Relaxed structures from a DFT study of these cases:
- interstitial F in Pd2Si (P-62m)
- a neutral Pd vacancy in Pd2Si (P-62m); the lowest of the inequivalent Pd sites
- F trapped at a vacancy of Pd in Pd2Si (P-62m); the lowest of the inequivalent Pd sites
- a neutral Si vacancy in Pd2Si (P-62m); the lowest of the inequivalent Si sites
- F trapped at a vacancy of Si in Pd2Si (P-62m); the lowest of the inequivalent Si sites
- F migration by the interstitial mechanism in Pd2Si (P-62m)

They can include metastable forms, forms that only their symmetry keeps from distorting, and reference structures, such as a clean host or a free molecule. Many lattices were held, and may come from another functional. Learned potentials proposed many of the starting structures, and made any amorphous part.

A supercell (1 F, 72 Pd and 35 Si atoms), relaxed in r2SCAN:
108
Lattice="0 -11.2138 0 -9.7114 -5.6069 0 0 0 -14.034" pbc="T T T"
Pd -8.928 -7.107 -14.032
F -0.002 -3.734 -14.026
Pd -7.753 -13.397 -12.292
Si -6.472 -11.188 -12.288
Pd -3.92 -11.201 -12.273
Si -0.021 -11.225 -12.286
Pd -1.286 -9.002 -12.271
Pd -4.511 -7.825 -12.269
Pd -7.178 -5.617 -12.285
Si -3.219 -5.62 -12.287
Pd -4.489 -3.41 -12.286
Pd -7.563 -8.876 -12.201
Pd -0.668 -5.815 -12.205
Pd -1.469 -2.12 -12.201
Si -9.709 -9.345 -10.631
Si -6.473 -3.738 -10.566
Pd -8.85 -15.336 -10.546
Si -3.241 -13.082 -10.493
Pd -5.623 -12.703 -10.546
Pd -8.177 -11.182 -10.533
Pd -1.713 -11.17 -10.48
Pd -5.583 -9.755 -10.473
Si -3.24 -9.345 -10.507
Si -6.472 -7.475 -10.474
Si -0.002 -7.477 -10.491
Pd -8.888 -7.098 -10.531
Pd -2.422 -7.109 -10.479
Pd -4.951 -5.603 -10.54
Pd -2.355 -4.151 -10.53
Pd -7.762 -13.415 -8.792
Pd -3.924 -11.27 -8.75
Si -6.479 -11.232 -8.768
Pd -7.757 -9.004 -8.761
Pd -1.227 -8.977 -8.755
Si -9.698 -5.6 -8.77
Pd -7.163 -5.613 -8.79
Si -3.245 -5.594 -8.765
Pd -0.682 -5.618 -8.762
Pd -4.497 -3.391 -8.789
Pd -1.286 -2.205 -8.768
Pd -4.558 -7.789 -8.749
Pd -8.832 -15.338 -7.018
Pd -5.635 -12.721 -7.017
Pd -8.186 -11.221 -7.018
Pd -1.703 -11.197 -7.017
Pd -5.614 -9.749 -7.018
Si -9.708 -9.344 -7.016
Si -3.242 -9.35 -7.015
Si -6.479 -7.484 -7.017
Si -0.007 -7.477 -7.018
Pd -8.857 -7.085 -7.018
Pd -2.401 -7.095 -7.017
Pd -4.962 -5.584 -7.017
Pd -2.377 -4.122 -7.017
Si -6.477 -3.739 -7.016
Si -3.233 -1.867 -7.016
Pd -3.925 -11.27 -5.284
Si -6.48 -11.232 -5.267
Pd -7.757 -9.003 -5.276
Pd -1.226 -8.977 -5.279
Pd -4.559 -7.789 -5.285
Si -9.698 -5.6 -5.265
Si -3.245 -5.594 -5.269
Pd -0.681 -5.619 -5.273
Pd -1.283 -2.206 -5.266
Pd -7.764 -13.415 -5.244
Pd -7.164 -5.613 -5.245
Pd -4.498 -3.391 -5.247
Pd -1.714 -11.171 -3.554
Pd -5.584 -9.756 -3.561
Si -6.473 -7.476 -3.562
Pd -2.423 -7.11 -3.556
Pd -8.849 -15.337 -3.487
Si -3.241 -13.083 -3.543
Pd -5.624 -12.704 -3.488
Pd -8.176 -11.181 -3.501
Si -3.24 -9.346 -3.523
Si -0.002 -7.477 -3.544
Pd -8.888 -7.097 -3.504
Pd -4.952 -5.603 -3.495
Pd -2.356 -4.151 -3.504
Si -6.474 -3.739 -3.463
Si -9.709 -9.345 -3.396
Pd -3.921 -11.204 -1.762
Pd -1.286 -9.002 -1.765
Pd -7.565 -8.876 -1.833
Pd -4.514 -7.824 -1.766
Pd -0.668 -5.815 -1.83
Pd -1.465 -2.122 -1.833
Pd -7.758 -13.393 -1.742
Si -6.473 -11.188 -1.746
Pd -7.178 -5.625 -1.748
Si -3.22 -5.62 -1.747
Pd -4.49 -3.411 -1.749
Si -0.021 -0.012 -1.748
Pd -8.864 -15.325 -0.001
Si -9.694 -13.042 0
Pd -5.6 -12.702 0
Pd -1.711 -11.197 -0.001
Pd -8.171 -11.134 0
Pd -5.604 -9.74 -0.001
Si -3.238 -9.345 -0.001
Si -6.52 -7.484 0.001
Pd -2.396 -7.099 -0.001
Pd -4.96 -5.625 0.001
Pd -2.335 -4.176 0
Si -6.477 -3.74 0.001
Si -3.208 -1.901 -0.003
